Relaxed surfaces of Hf4NbScSi4 (Pm)

Miller indices refer to the conventional cell with roughly a = 6.9 Å, b = 3.7 Å, c = 6.9 Å, beta = 90.2°. A slab's termination, or an adsorbate's site, needn't be the most stable one. Unless it was free, the lattice is the bulk crystal's, which may come from another functional.

A (112) slab (20 Hf, 5 Nb, 5 Sc and 20 Si atoms), relaxed in r2SCAN with the first 17 atoms held:
50
Lattice="7.8615 0 0 3.4692 9.5144 0 0 0 26.0474" pbc="T T F"
Nb 3.04 1.397 11.039
Hf 2.882 4.508 10.979
Hf 6.695 7.802 11.121
Si 4.036 7.052 11.345
Sc 5.885 2.654 11.43
Si 8.824 9.444 11.351
Hf 7.855 5.039 12.245
Hf 9.818 7.401 13.033
Si 6.885 0.61 13.117
Si 3.809 3.008 13.125
Hf 1.142 2.267 13.352
Nb 4.769 8.67 13.411
Hf 4.954 5.56 13.493
Si 2.296 4.811 13.718
Si 7.084 7.203 13.724
Sc 4.144 0.412 13.802
Hf 6.115 2.797 14.618
Hf 11.133 9.272 7.721
Si 2.559 5.088 8.261
Si 7.281 7.531 8.334
Hf 2.069 2.424 8.496
Si 7.102 2.191 8.742
Hf 4.657 6.725 8.716
Nb 4.713 3.615 8.772
Hf 4.886 0.606 8.88
Si 5.739 9.282 8.859
Sc 7.662 4.904 9.043
Hf 9.635 7.358 9.656
Hf 0.238 0.131 10.652
Si 5.566 5.227 10.749
Si 8.591 2.864 10.752
Hf 8.075 5.165 15.413
Si 2.102 0.744 15.511
Si 8.607 7.905 15.487
Hf 7.288 0.012 15.692
Nb 3.037 6.411 15.806
Hf 3.235 3.32 15.851
Si 8.426 2.575 16.054
Si 5.383 4.96 16.117
Sc 5.888 7.672 16.296
Hf 4.408 0.611 17.057
Hf 6.339 2.844 17.706
Si 3.755 8.08 17.897
Nb 9.225 4.184 18.015
Si 6.924 5.493 18.044
Hf 9.023 7.187 17.964
Hf 1.425 1.098 18.116
Si 6.638 0.262 18.494
Sc 4.141 5.431 18.49
Si 3.559 2.735 18.552

A (21-1) slab (20 Hf, 5 Nb, 5 Sc and 20 Si atoms), relaxed in r2SCAN with the first 17 atoms held:
50
Lattice="7.8432 0 0 3.5003 9.5182 0 0 0 26.0772" pbc="T T F"
Hf 3.511 9.51 11.446
Si 4.039 2.022 12.337
Si 8.834 4.411 12.33
Hf 9.372 7.135 12.254
Sc 6.706 2.76 12.565
Nb 6.539 5.89 12.624
Hf 6.373 8.992 12.71
Si 5.542 0.206 12.941
Si 4.252 7.336 12.944
Hf 3.721 4.617 13.011
Hf 1.755 2.225 13.823
Hf 11.116 9.368 14.631
Si 5.784 4.256 14.714
Si 2.735 6.645 14.707
Sc 8.45 4.994 14.942
Nb 8.284 8.123 15.002
Hf 4.617 1.707 15.087
Si 5.331 0.034 7.51
Si 4.003 7.017 7.555
Hf 5.831 2.671 7.701
Sc 6.689 7.817 7.829
Nb 3.105 1.484 7.997
Si 8.61 2.795 8.037
Hf 2.924 4.46 8.073
Si 5.516 5.288 8.158
Hf 0.219 0.121 8.326
Hf 9.662 7.353 9.034
Hf 7.644 4.893 9.78
Si 5.812 9.314 9.949
Si 7.136 2.179 9.972
Sc 4.985 0.538 10.221
Nb 4.796 3.64 10.255
Hf 4.649 6.752 10.355
Si 7.327 7.48 10.527
Hf 1.977 2.388 10.618
Si 2.5 5.134 10.574
Si 2.475 0.051 15.299
Si 7.306 2.428 15.298
Hf 5.461 6.856 15.399
Hf 3.544 4.536 16.411
Hf 1.573 2.1 16.933
Si 7.5 6.471 17.199
Sc 10.116 7.314 17.24
Nb 6.491 0.831 17.271
Si 4.494 8.93 17.307
Hf 6.411 3.898 17.362
Hf 7.286 9.134 17.559
Si 9.046 4.672 17.734
Si 4.277 2.263 17.791
Hf 5.098 6.479 18.341

A (211) slab (20 Hf, 5 Nb, 5 Sc and 20 Si atoms), relaxed in r2SCAN with the first 17 atoms held:
50
Lattice="7.8432 0 0 -3.4773 9.5266 0 0 0 26.1229" pbc="T T F"
Nb 1.306 5.892 11.498
Sc 3.217 3.524 12.25
Si 3.797 0.756 12.402
Si -2.725 7.897 12.41
Hf 6.11 2.235 12.707
Hf -1.512 5.428 12.745
Hf 2.394 8.573 12.653
Si 0.551 3.706 13.001
Si 3.6 6.095 12.992
Hf 1.128 0.942 13.146
Nb -0.438 8.127 13.873
Sc 1.473 5.759 14.625
Si 6.851 0.606 14.785
Si 2.053 2.991 14.777
Hf 4.127 1.282 15.028
Hf 4.365 4.471 15.082
Hf 4.587 7.664 15.12
Si 0.845 3.396 7.621
Si 3.809 5.794 7.576
Sc 3.175 8.52 7.591
Hf 5.962 4.154 8.009
Hf -1.814 7.29 8.015
Hf 1.995 0.926 8.126
Si 0.502 8.603 8.112
Si 7.181 1.668 8.196
Hf 1.14 5.903 8.483
Nb 3.032 3.683 9.109
Sc 4.971 1.268 9.748
Si 2.038 8.04 10.02
Si -0.993 5.677 10.056
Hf 4.131 6.339 10.291
Hf -3.462 9.505 10.283
Hf 0.238 3.194 10.389
Si 2.308 1.481 10.641
Si 5.328 3.842 10.6
Hf -0.609 8.238 10.776
Si -1.172 5.966 15.361
Si 1.848 8.3 15.379
Hf -0.643 3.201 15.51
Nb 1.225 0.97 16.46
Sc -0.301 8.049 17.002
Si 5.122 2.848 17.276
Hf 2.454 3.577 17.282
Hf 6.225 0.322 17.416
Si 0.315 5.25 17.37
Hf 2.693 6.681 17.427
Hf 5.465 5.491 17.688
Si 3.56 1.085 17.795
Si -2.977 8.201 17.851
Nb -0.248 2.8 18.232

A (11-2) slab (20 Hf, 5 Nb, 5 Sc and 20 Si atoms), relaxed in r2SCAN with the first 17 atoms held:
50
Lattice="7.8615 0 0 -3.4921 9.5061 0 0 0 26.1387" pbc="T T F"
Nb 1.311 0.836 11.515
Hf -0.255 8.005 12.249
Si 5.156 2.864 12.42
Si 0.339 5.25 12.402
Sc 2.416 3.538 12.657
Hf 2.646 6.728 12.698
Hf 6.361 0.385 12.76
Si 3.626 1.063 12.997
Si -2.914 8.186 13.011
Hf 5.534 5.434 13.155
Nb -0.43 3.075 13.889
Hf 1.497 0.738 14.624
Si 3.416 5.104 14.795
Si -1.401 7.489 14.776
Sc 0.675 5.777 15.032
Hf 4.62 2.624 15.134
Hf 0.906 8.968 15.073
Si 3.789 0.834 7.594
Si -2.642 7.887 7.623
Hf 3.207 3.485 7.711
Sc 2.437 8.584 7.917
Hf 6.04 2.328 8.003
Si 0.541 3.617 8.123
Hf -1.51 5.422 8.141
Si 3.701 6.122 8.2
Hf 1.161 0.905 8.499
Nb -0.49 8.154 9.145
Hf 1.491 5.742 9.788
Si 6.863 0.638 10.026
Si 2.035 3.003 10.049
Sc 4.138 1.317 10.304
Hf 4.397 4.476 10.309
Hf 4.603 7.651 10.391
Si 1.849 8.315 10.584
Si -1.17 5.965 10.658
Hf -0.597 3.197 10.775
Si 6.709 0.925 15.362
Si 1.885 3.273 15.365
Hf 3.778 7.699 15.509
Nb 5.611 5.433 16.454
Hf -0.275 3.013 16.913
Si 0.354 0.242 17.336
Si 1.701 7.321 17.293
Sc -0.963 8.067 17.337
Hf 2.714 1.67 17.413
Hf 2.791 4.788 17.427
Hf 5.535 0.47 17.7
Si 4.95 3.15 17.849
Si 0.095 5.526 17.782
Nb 4.128 7.284 18.217

A (012) slab (20 Hf, 5 Nb, 5 Sc and 20 Si atoms), relaxed in r2SCAN with the first 14 atoms held:
50
Lattice="6.937 0 0 -0.013 10.1272 0 0 0 26.3591" pbc="T T F"
Si 0.866 2.942 11.275
Si 2.602 8.011 11.281
Si 4.316 4.136 12.552
Si 6.056 9.202 12.554
Sc 5.683 1.814 12.777
Hf 4.629 6.927 12.829
Hf 6.93 4.732 13.189
Nb 3.432 9.783 13.176
Hf 2.28 2.524 13.536
Hf 1.231 7.625 13.576
Si 0.866 0.24 13.801
Si 2.602 5.309 13.807
Si 4.316 1.434 15.078
Si 6.056 6.5 15.08
Si 5.982 4.447 7.472
Si 4.335 9.551 7.495
Sc 5.63 7.201 7.762
Hf 4.629 2.232 7.944
Hf 6.879 10.079 8.202
Nb 3.47 4.953 8.296
Si 2.577 0.586 8.644
Hf 1.239 2.932 8.576
Si 0.906 5.64 8.557
Hf 2.297 7.957 8.568
Si 6.088 1.748 10.047
Si 4.309 6.816 10.024
Sc 5.718 4.525 10.264
Hf 4.602 9.638 10.324
Nb 3.441 2.381 10.626
Hf 0.008 7.471 10.586
Hf 1.27 0.198 11.041
Hf 2.26 5.236 11.003
Sc 5.656 9.243 15.314
Hf 4.66 4.217 15.371
Nb 3.443 7.055 15.737
Hf 6.919 1.996 15.776
Hf 2.288 9.935 16.039
Hf 1.216 4.92 16.096
Si 2.604 2.627 16.279
Si 0.833 7.695 16.315
Si 4.32 8.874 17.728
Hf 4.604 1.512 17.795
Si 6.048 3.804 17.805
Sc 5.7 6.515 17.847
Nb 3.412 4.41 18.069
Hf 0.038 9.547 18.158
Hf 2.246 7.202 18.429
Hf 1.321 2.225 18.495
Si 0.959 4.941 18.923
Si 2.556 10.022 18.888

A (210) slab (20 Hf, 5 Nb, 5 Sc and 20 Si atoms), relaxed in r2SCAN with the first 14 atoms held:
50
Lattice="6.9162 0 0 0.013 10.1414 0 0 0 26.3879" pbc="T T F"
Si 4.306 2.1 11.298
Si 6.061 7.181 11.287
Si 0.853 0.909 12.568
Si 2.603 5.987 12.56
Hf 2.268 3.193 12.836
Hf 1.253 8.314 12.783
Nb 3.446 0.337 13.178
Hf 0.012 5.392 13.195
Sc 4.637 7.597 13.547
Hf 5.669 2.48 13.596
Si 4.306 4.798 13.828
Si 6.061 9.879 13.817
Si 0.853 3.607 15.098
Si 2.603 8.685 15.09
Si 2.535 0.548 7.46
Si 0.928 5.661 7.468
Hf 1.336 2.918 7.87
Hf 2.274 7.894 7.926
Hf 0.034 0.036 8.217
Nb 3.404 5.14 8.263
Sc 4.595 2.189 8.506
Si 6.052 4.502 8.592
Hf 5.684 7.205 8.584
Si 4.331 9.546 8.643
Si 2.614 3.312 10.076
Si 0.845 8.374 10.053
Hf 2.288 0.476 10.321
Hf 1.241 5.61 10.266
Hf 6.917 2.66 10.604
Nb 3.46 7.761 10.622
Sc 4.664 4.89 11.017
Hf 5.659 9.924 11.049
Hf 1.259 0.869 15.322
Hf 2.24 5.898 15.376
Nb 3.436 3.057 15.748
Hf 0.027 8.116 15.772
Sc 4.603 0.171 16.074
Hf 5.688 5.175 16.115
Si 4.305 7.478 16.3
Si 6.064 2.413 16.374
Si 2.556 1.243 17.755
Hf 1.24 3.601 17.781
Si 0.887 6.307 17.804
Hf 2.306 8.608 17.81
Nb 3.504 5.701 18.088
Hf 6.891 0.549 18.179
Hf 5.616 7.872 18.507
Sc 4.624 2.869 18.555
Si 4.348 0.037 18.914
Si 5.999 5.138 18.898

A (100) slab (8 Hf, 2 Nb, 2 Sc and 8 Si atoms), relaxed in r2SCAN with the first 7 atoms held:
20
Lattice="3.6989 0 0 0 6.9162 0 0 0 28.0043" pbc="T T F"
Si 0 0.868 11.821
Hf 1.849 5.676 12.138
Sc 1.849 2.292 13.185
Si 0 4.327 13.567
Hf 0 0.001 14.437
Si 0 2.623 15.305
Hf 1.849 4.661 15.68
Hf 0 0.001 7.59
Si 0 2.618 8.333
Hf 1.849 4.618 8.753
Hf 1.849 1.234 9.777
Si 0 6.046 10.093
Nb 0 3.465 10.956
Hf 1.849 1.258 16.737
Si 0 6.081 17.069
Nb 0 3.476 17.839
Si 0 0.905 18.782
Hf 1.849 5.669 19.094
Sc 1.849 2.415 20.094
Si 0 4.279 20.437

A (11-1) slab (16 Hf, 4 Nb, 4 Sc and 16 Si atoms), relaxed in r2SCAN with the first 15 atoms held:
40
Lattice="7.8432 0 0 1.7559 7.6629 0 0 0 26.3762" pbc="T T F"
Hf 1.755 1.378 11.483
Hf 3.721 3.903 11.452
Nb 6.539 5.234 11.48
Hf 1.528 6.532 11.514
Si 4.252 6.509 12.232
Hf 4.617 0.494 12.524
Si 7.286 1.117 12.971
Si 5.784 3.032 12.96
Sc 8.45 3.663 13.405
Si 2.735 5.305 13.694
Hf 3.5 2.763 14.435
Hf 5.466 5.289 14.405
Nb 8.284 6.62 14.433
Hf 1.517 0.255 14.467
Si 4.241 0.232 15.185
Sc 4.972 0.931 7.617
Si 7.139 2.59 7.746
Hf 0.065 0.053 8.563
Hf 1.953 2.518 8.616
Nb 4.824 3.826 8.617
Hf 7.534 5.123 8.694
Si 2.508 5.138 9.105
Hf 4.673 6.745 9.615
Si 4.049 1.658 10.017
Si 7.341 7.421 10.013
Sc 6.729 2.281 10.48
Si 1.02 3.946 10.756
Hf 6.352 1.886 15.458
Si 1.196 2.497 15.911
Si 7.512 4.426 15.916
Sc 2.372 5.075 16.299
Si 4.523 6.737 16.811
Hf 7.307 6.7 17.317
Nb 0.376 0.326 17.362
Hf 3.289 1.698 17.387
Hf 5.196 4.114 17.456
Si 6.001 1.621 18.193
Hf 8.115 3.286 18.293
Si 1.417 5.704 18.823
Si 2.818 3.878 18.858

A (11-2) slab (20 Hf, 5 Nb, 5 Sc and 20 Si atoms), relaxed in r2SCAN with the first 17 atoms held:
50
Lattice="7.8615 0 0 -3.4921 9.5061 0 0 0 26.1384" pbc="T T F"
Sc 4.156 1.298 11.017
Hf 4.386 4.489 11.058
Hf 4.609 7.652 11.12
Si -1.174 5.946 11.371
Si 1.874 8.33 11.357
Hf -0.587 3.195 11.514
Nb 1.311 0.836 12.249
Hf -0.255 8.005 12.984
Si 0.339 5.25 13.136
Si 5.156 2.864 13.155
Sc 2.416 3.538 13.392
Hf 2.646 6.728 13.433
Hf 6.361 0.385 13.494
Si 3.626 1.063 13.732
Si -2.914 8.186 13.745
Hf 5.534 5.434 13.889
Nb -0.43 3.075 14.624
Nb 1.086 6.121 7.933
Si 3.796 0.801 8.299
Hf 3.239 3.475 8.432
Si -2.651 7.873 8.35
Hf 6.061 2.281 8.702
Sc 2.508 8.657 8.659
Si 0.55 3.675 8.814
Hf -1.585 5.359 8.872
Si 3.6 6.116 8.862
Hf 1.175 0.909 9.212
Nb -0.348 7.977 9.68
Hf 1.516 5.74 10.624
Si 6.889 0.654 10.77
Si 2.06 3.001 10.777
Hf 1.495 0.729 15.359
Si 3.431 5.117 15.536
Si -1.425 7.478 15.538
Hf 4.624 2.619 15.849
Sc 0.676 5.779 15.756
Hf 0.889 8.98 15.852
Si 6.72 0.933 16.092
Si 1.903 3.284 16.094
Hf 3.761 7.701 16.344
Nb 5.719 5.257 17.006
Hf -0.272 3.039 17.619
Si 0.345 0.351 17.999
Si 1.608 7.316 17.968
Hf 2.709 1.68 18.142
Hf 2.815 4.829 18.125
Sc -1.089 8.025 18.13
Hf 5.545 0.48 18.437
Si 0.087 5.538 18.505
Si 4.948 3.155 18.553

A (201) slab (16 Hf, 4 Nb, 4 Sc and 16 Si atoms), relaxed in r2SCAN with the first 16 atoms held:
40
Lattice="3.6989 0 0 0 15.486 0 0 0 26.8692" pbc="T T F"
Si 0 8.908 11.176
Si 0 12.776 11.187
Hf 0 6.175 11.575
Si 0 15.082 11.946
Si 0 3.47 11.957
Sc 1.849 1.48 12.527
Hf 1.849 8.325 13.053
Nb 0 10.832 13.095
Hf 1.849 13.339 13.173
Hf 1.849 4.715 13.696
Si 0 2.725 14.274
Si 0 6.593 14.285
Hf 0 15.478 14.673
Si 0 8.898 15.044
Si 0 12.772 15.056
Sc 1.849 10.782 15.626
Hf 1.849 1.569 7.783
Si 0 3.45 8.062
Si 0 15.114 8.088
Hf 0 12.404 8.514
Si 0 5.711 8.892
Si 0 9.744 8.904
Sc 1.849 7.697 9.295
Hf 1.849 4.038 10.04
Hf 1.849 14.466 9.968
Nb 0 1.511 10.075
Hf 1.849 10.924 10.616
Hf 1.849 2.127 16.176
Nb 0 4.632 16.213
Hf 1.849 7.167 16.258
Hf 1.849 14.023 16.764
Si 0 12.019 17.327
Si 0 0.381 17.353
Hf 0 9.313 17.861
Si 0 2.67 18.223
Si 0 6.589 18.159
Sc 1.849 4.658 18.622
Hf 1.849 11.685 19.146
Nb 0 13.936 19.196
Hf 1.849 0.77 19.25

A (112) slab (40 Hf, 10 Nb, 10 Sc and 40 Si atoms), relaxed in r2SCAN with the first 34 atoms held:
100
Lattice="10.1272 0 0 4.741 14.7717 0 0 0 26.8628" pbc="T T F"
Si 5.315 6.01 11.345
Si 12.749 13.396 11.345
Si 9.203 2.331 11.351
Sc 1.816 2.766 11.43
Si 6.51 9.717 11.351
Sc 9.25 10.152 11.43
Hf 4.732 1.732 12.245
Hf 12.166 9.118 12.245
Hf 7.623 0.697 13.033
Hf 4.93 8.083 13.033
Si 10.366 1.126 13.117
Si 11.565 4.838 13.125
Si 7.673 8.512 13.117
Si 8.872 12.224 13.125
Nb 7.086 5.876 13.411
Hf 9.955 7.09 13.352
Nb 4.393 13.262 13.411
Hf 7.262 14.475 13.352
Hf 4.228 4.636 13.493
Hf 11.662 12.022 13.493
Si 6.501 3.198 13.724
Si 2.613 6.877 13.718
Si 3.808 10.584 13.724
Si 10.047 14.263 13.718
Sc 9.241 3.633 13.802
Sc 6.548 11.019 13.802
Hf 2.03 2.599 14.618
Hf 9.464 9.985 14.618
Hf 4.922 1.564 15.406
Hf 12.356 8.95 15.406
Si 7.664 1.993 15.489
Si 8.863 5.705 15.497
Si 4.971 9.379 15.489
Si 6.17 13.091 15.497
Hf 9.836 0.101 7.721
Si 6.896 3.131 8.349
Si 2.977 6.722 8.278
Si 4.229 10.504 8.32
Si 10.409 14.093 8.26
Hf 10.432 6.275 8.504
Hf 7.735 13.671 8.493
Si 1.806 1.459 8.743
Hf 5.242 5.341 8.736
Hf 12.676 12.689 8.716
Nb 2.343 4.191 8.774
Si 9.277 8.865 8.824
Nb 9.731 11.564 8.792
Hf 9.692 2.995 8.879
Si 8.011 5.13 8.939
Hf 7.01 10.392 8.875
Si 5.321 12.562 8.857
Sc 4.549 1.878 9.036
Sc 11.995 9.269 9.051
Hf 7.523 0.851 9.654
Hf 4.688 8.276 9.806
Hf 7.632 7.226 10.562
Si 4.129 3.955 10.745
Hf 4.953 14.591 10.658
Si 2.95 0.298 10.751
Si 10.368 7.694 10.76
Si 11.563 11.341 10.755
Nb 9.799 5.016 11.047
Hf 2.53 6.226 10.988
Nb 7.112 12.394 11.033
Hf 9.978 13.616 10.981
Hf 6.934 3.768 11.139
Hf 4.253 11.173 11.124
Hf 9.919 0.538 15.709
Hf 7.255 7.955 15.7
Nb 4.39 6.721 15.802
Nb 11.8 14.115 15.802
Hf 11.667 5.492 15.861
Hf 8.95 12.877 15.863
Si 2.606 0.37 16.062
Si 3.822 4.03 16.114
Si 10.053 7.757 16.06
Si 11.23 11.428 16.113
Sc 3.823 11.878 16.199
Sc 6.546 4.479 16.298
Hf 9.511 3.445 17.056
Hf 6.674 10.875 17.196
Hf 2.155 2.426 17.706
Hf 9.604 9.813 17.711
Si 6.215 6.618 17.907
Hf 4.485 8.741 17.95
Nb 4.414 0.152 18.025
Hf 7.154 1.341 17.963
Si 4.85 2.764 18.046
Nb 11.809 7.553 18.043
Si 13.615 13.93 17.983
Hf 8.987 6.434 18.116
Si 12.347 10.216 18.109
Hf 6.252 13.811 18.125
Si 9.963 1.231 18.51
Sc 3.823 5.365 18.484
Si 7.288 8.623 18.504
Sc 11.221 12.768 18.464
Si 11.225 4.972 18.552
Si 8.517 12.376 18.569
Hf 4.408 11.583 19.139

A (10-2) slab (16 Hf, 4 Nb, 4 Sc and 16 Si atoms), relaxed in r2SCAN with the first 16 atoms held:
40
Lattice="3.6989 0 0 0 15.4907 0 0 0 26.8566" pbc="T T F"
Hf 1.849 7.786 11.246
Si 0 5.794 11.812
Si 0 9.662 11.836
Hf 0 3.065 12.199
Si 0 0.354 12.607
Si 0 11.976 12.589
Hf 1.849 13.856 13.162
Sc 1.849 5.205 13.694
Nb 0 7.736 13.753
Hf 1.849 10.232 13.828
Hf 1.849 1.579 14.343
Si 0 3.454 14.933
Si 0 15.077 14.909
Hf 0 12.349 15.296
Si 0 5.768 15.686
Si 0 9.637 15.704
Sc 1.849 2.265 7.549
Nb 0 4.736 7.669
Hf 1.849 6.927 7.725
Hf 1.849 13.936 8.426
Si 0 0.401 8.699
Si 0 11.986 8.665
Hf 0 9.217 8.996
Si 0 2.724 9.473
Si 0 6.565 9.555
Hf 1.849 4.567 10.09
Sc 1.849 11.375 10.584
Hf 1.849 1.007 10.724
Nb 0 13.944 10.663
Hf 1.849 7.633 16.262
Nb 0 1.533 16.786
Sc 1.849 14.471 16.84
Hf 1.849 4.077 16.917
Hf 1.849 10.832 17.437
Si 0 8.839 18.014
Si 0 12.761 18.033
Hf 0 6.146 18.348
Si 0 3.423 18.802
Si 0 15.081 18.82
Hf 1.849 1.475 19.098

A (10-3) slab (20 Hf, 5 Nb, 5 Sc and 20 Si atoms), relaxed in r2SCAN with the first 14 atoms held:
50
Lattice="3.6989 0 0 0 21.9178 0 0 0 24.8724" pbc="T T F"
Hf 1.849 15.608 10.669
Si 0 8.742 10.805
Si 0 10.926 11.878
Sc 1.849 4.068 12.015
Hf 1.849 0.386 12.145
Nb 0 6.564 12.431
Si 0 14.754 12.442
Hf 0 17.496 12.421
Si 0 20.251 12.424
Hf 1.849 12.707 12.711
Hf 1.849 9.025 12.858
Si 0 2.159 12.994
Si 0 4.344 14.067
Sc 1.849 19.403 14.204
Si 0 2.014 7.554
Sc 1.849 17.35 7.691
Si 0 5.983 8.045
Si 0 11.469 8.01
Hf 1.849 13.44 8.032
Hf 0 8.713 8.073
Nb 0 19.762 8.159
Hf 1.849 3.892 8.331
Hf 1.849 0.259 8.484
Si 0 15.335 8.571
Si 0 17.516 9.67
Sc 1.849 10.6 9.825
Hf 1.849 6.992 9.919
Si 0 4.929 10.211
Nb 0 13.129 10.247
Hf 0 2.155 10.254
Si 0 21.33 10.269
Hf 1.849 19.288 10.517
Hf 1.849 15.72 14.315
Si 0 8.147 14.639
Hf 0 10.926 14.608
Si 0 13.686 14.632
Nb 0 21.88 14.614
Hf 1.849 6.095 14.919
Hf 1.849 2.485 15.048
Si 0 17.504 15.138
Si 0 19.637 16.349
Hf 1.849 9.148 16.508
Sc 1.849 12.827 16.48
Nb 0 15.406 16.713
Si 0 1.599 16.842
Hf 0 4.346 16.756
Si 0 7.073 16.816
Hf 1.849 21.561 16.836
Hf 1.849 17.607 17.087
Si 0 10.989 17.312

A (010) slab (12 Hf, 3 Nb, 3 Sc and 12 Si atoms), relaxed in r2SCAN with the first 10 atoms held:
30
Lattice="6.9162 0 0 0.013 6.937 0 0 0 24.2472" pbc="T T F"
Si 2.603 0.864 11.199
Si 6.061 2.609 11.199
Nb 3.459 3.486 11.199
Si 0.866 4.321 11.199
Si 4.319 6.063 11.199
Hf 0.025 6.931 11.199
Sc 4.637 1.245 13.048
Hf 1.253 2.293 13.048
Hf 5.682 4.646 13.048
Hf 2.281 5.688 13.048
Hf 0.035 6.93 7.416
Si 2.655 0.867 7.468
Si 6.072 2.653 7.498
Si 0.89 4.278 7.482
Si 4.28 6.048 7.467
Nb 3.467 3.501 7.737
Sc 4.654 1.223 9.347
Hf 5.694 4.667 9.347
Hf 2.26 5.7 9.339
Hf 1.257 2.267 9.35
Si 0.845 4.332 14.807
Hf 0.024 6.926 14.841
Si 6.06 2.604 14.903
Nb 3.437 3.489 14.901
Si 2.6 0.854 14.963
Si 4.322 6.065 14.964
Hf 1.241 2.436 16.634
Hf 5.844 4.644 16.649
Hf 2.192 5.578 16.625
Sc 4.671 1.288 16.726

A (211) slab (40 Hf, 10 Nb, 10 Sc and 40 Si atoms), relaxed in r2SCAN with the first 34 atoms held:
100
Lattice="10.1414 0 0 -4.7628 14.7354 0 0 0 26.8753" pbc="T T F"
Si 4.482 1.024 11.369
Si 3.283 4.708 11.378
Si 7.171 8.391 11.369
Si 5.973 12.075 11.378
Hf 0.489 5.113 11.524
Hf 3.178 12.481 11.524
Nb 7.776 4.121 12.25
Nb 0.324 11.488 12.25
Sc 4.896 3.138 13.003
Sc -2.556 10.505 13.003
Si 2.097 3.542 13.154
Si 0.901 7.22 13.162
Si 4.786 10.909 13.154
Si 3.59 14.587 13.162
Hf -0.219 2.179 13.406
Hf 2.47 9.547 13.406
Hf 2.694 0.862 13.46
Hf -1.835 6.927 13.497
Hf 5.383 8.23 13.46
Hf 0.855 14.294 13.497
Si 7.18 1.896 13.744
Si -0.272 9.263 13.744
Si 5.981 5.58 13.753
Si -1.471 12.948 13.753
Hf 3.187 5.985 13.899
Hf -4.265 13.353 13.899
Nb 0.333 4.993 14.625
Nb 3.022 12.36 14.625
Sc 7.594 4.01 15.378
Sc 0.142 11.377 15.378
Si 0.91 0.724 15.537
Si 4.795 4.414 15.529
Si 3.599 8.092 15.537
Si -2.657 11.781 15.529
Nb 2.852 2.51 7.924
Sc 9.596 1.441 8.348
Si 6.81 1.781 8.306
Sc 2.145 8.82 8.336
Si -0.627 9.165 8.332
Si 5.594 5.422 8.362
Si -1.861 12.788 8.367
Hf 4.539 0.307 8.74
Hf -0.002 6.548 8.736
Si 0.552 3.877 8.811
Hf 7.249 7.704 8.763
Hf 2.73 13.933 8.773
Si 1.8 0.147 8.893
Hf 2.87 5.243 8.878
Si 3.158 11.303 8.856
Hf 5.564 12.566 8.864
Si 4.508 7.446 8.952
Hf 7.85 4.255 9.217
Hf 0.396 11.623 9.236
Nb 4.915 3.208 9.697
Nb -2.343 10.631 9.871
Sc 4.884 9.638 10.51
Sc 2.131 2.25 10.642
Si -0.609 2.686 10.765
Si -1.772 6.34 10.795
Si 2.098 10.062 10.77
Si 0.91 13.705 10.807
Hf 7.221 1.295 11.034
Hf 2.686 7.378 11.049
Hf -0.22 8.672 11.039
Hf 5.337 14.719 11.026
Hf 5.616 6.051 11.134
Hf -1.855 13.42 11.134
Hf 2.482 3.063 15.78
Hf -2.059 9.096 15.825
Hf 5.16 10.43 15.771
Hf 8.317 0.438 15.866
Hf 5.436 1.751 15.874
Hf 0.856 7.799 15.868
Si -0.285 2.783 16.125
Si -1.453 6.41 16.106
Si 2.405 10.146 16.14
Si 1.247 13.79 16.119
Hf -1.526 14.248 16.264
Hf 5.895 6.858 16.367
Nb 2.997 5.844 17.028
Nb -4.276 13.255 17.211
Sc 0.205 4.885 17.734
Sc 2.906 12.25 17.766
Si 6.301 9.006 17.945
Si 3.618 1.605 18.035
Hf 5.192 3.897 18.04
Hf -2.243 11.214 18.038
Hf 7.992 2.557 18.127
Si 7.567 5.258 18.061
Hf 3.562 8.719 18.136
Si 0.065 12.64 18.113
Hf 0.865 1.404 18.167
Hf 0.616 9.915 18.2
Hf -1.452 7.719 18.424
Hf 5.961 0.34 18.453
Si 2.484 3.673 18.548
Si 5.178 11.013 18.532
Si 8.716 -0.001 18.603
Si 1.267 7.341 18.579
Nb -2.033 14.021 18.984

A (10-2) slab (16 Hf, 4 Nb, 4 Sc and 16 Si atoms), relaxed in r2SCAN with the first 16 atoms held:
40
Lattice="3.6989 0 0 0 15.4907 0 0 0 26.8738" pbc="T T F"
Si 0 0.378 11.188
Si 0 12.001 11.164
Hf 0 9.273 11.55
Si 0 2.692 11.941
Si 0 6.561 11.958
Hf 1.849 4.573 12.514
Sc 1.849 11.413 13.046
Nb 0 13.943 13.104
Hf 1.849 0.949 13.179
Hf 1.849 7.786 13.694
Si 0 5.794 14.261
Si 0 9.662 14.285
Hf 0 3.065 14.648
Si 0 11.976 15.038
Si 0 0.354 15.055
Hf 1.849 13.856 15.611
Hf 1.849 4.688 7.778
Si 0 6.57 8.05
Si 0 2.722 8.068
Hf 0 15.469 8.488
Si 0 8.857 8.835
Si 0 12.785 8.859
Hf 1.849 10.78 9.42
Sc 1.849 2.073 9.959
Hf 1.849 7.181 10.029
Nb 0 4.628 10.073
Hf 1.849 14.013 10.579
Sc 1.849 5.183 16.152
Nb 0 7.711 16.197
Hf 1.849 10.269 16.265
Hf 1.849 1.574 16.771
Si 0 3.449 17.337
Si 0 15.08 17.357
Hf 0 12.373 17.803
Si 0 5.742 18.234
Si 0 9.651 18.162
Hf 1.849 7.723 18.441
Nb 0 1.593 19.184
Hf 1.849 3.842 19.242
Sc 1.849 14.727 19.24

A (001) slab (8 Hf, 2 Nb, 2 Sc and 8 Si atoms), relaxed in r2SCAN with the first 7 atoms held:
20
Lattice="3.6989 0 0 0 6.937 0 0 0 27.9602" pbc="T T F"
Si 0 0.866 11.796
Sc 1.849 5.683 12.123
Hf 1.849 2.28 13.161
Si 0 4.316 13.544
Hf 0 6.93 14.416
Si 0 2.602 15.262
Hf 1.849 4.629 15.653
Hf 0 6.929 7.576
Si 0 2.61 8.325
Hf 1.849 4.613 8.742
Hf 1.849 1.216 9.753
Si 0 6.044 10.074
Nb 0 3.447 10.946
Hf 1.849 1.207 16.663
Si 0 6.051 17.043
Nb 0 3.435 17.812
Si 0 0.87 18.714
Sc 1.849 5.667 19.17
Hf 1.849 2.403 19.895
Si 0 4.166 20.45
